Relaxed crystal structures

BaNiP (P63/mmc), relaxed in r2SCAN:
{"group": "P6_3/mmc", "cell": {"a": 3.971, "c": 9.673}, "sites": [["Ba", "2a", 0, 0, 0], ["Ni", "2d", "1/3", "2/3", 0.75], ["P", "2c", "1/3", "2/3", 0.25]]}

SrNiP (P63/mmc), no spin, relaxed in r2SCAN:
{"group": "P6_3/mmc", "cell": {"a": 3.899, "c": 9.036}, "sites": [["Sr", "2a", 0, 0, 0], ["Ni", "2d", "1/3", "2/3", 0.75], ["P", "2c", "1/3", "2/3", 0.25]]}

LiFeP (P4/nmm), no spin, relaxed in r2SCAN:
{"group": "P4/nmm", "origin": 2, "cell": {"a": 3.672, "c": 5.843}, "sites": [["Li", "2c", 0.25, 0.25, 0.6534], ["Fe", "2a", 0.75, 0.25, 0], ["P", "2c", 0.25, 0.25, 0.2038]]}

NaFeP (P4/nmm), relaxed in r2SCAN:
{"group": "P4/nmm", "origin": 2, "cell": {"a": 3.921, "c": 6.655}, "sites": [["Na", "2c", 0.25, 0.25, 0.6451], ["Fe", "2a", 0.75, 0.25, 0], ["P", "2c", 0.25, 0.25, 0.193]]}

NaFeP (P4/nmm), no spin, relaxed in r2SCAN:
{"group": "P4/nmm", "origin": 2, "cell": {"a": 3.766, "c": 6.676}, "sites": [["Na", "2c", 0.25, 0.25, 0.6496], ["Fe", "2a", 0.75, 0.25, 0], ["P", "2c", 0.25, 0.25, 0.1704]]}

NaRuP (P4/nmm), no spin, relaxed in r2SCAN:
{"group": "P4/nmm", "origin": 2, "cell": {"a": 4.017, "c": 6.551}, "sites": [["Na", "2c", 0.25, 0.25, 0.6444], ["Ru", "2a", 0.75, 0.25, 0], ["P", "2c", 0.25, 0.25, 0.1809]]}

SrRuP (P4/nmm), no spin, relaxed in r2SCAN:
{"group": "P4/nmm", "origin": 2, "cell": {"a": 4.02, "c": 9.077}, "sites": [["Sr", "2c", 0.25, 0.25, 0.7045], ["Ru", "2a", 0.75, 0.25, 0], ["P", "2c", 0.25, 0.25, 0.1295]]}
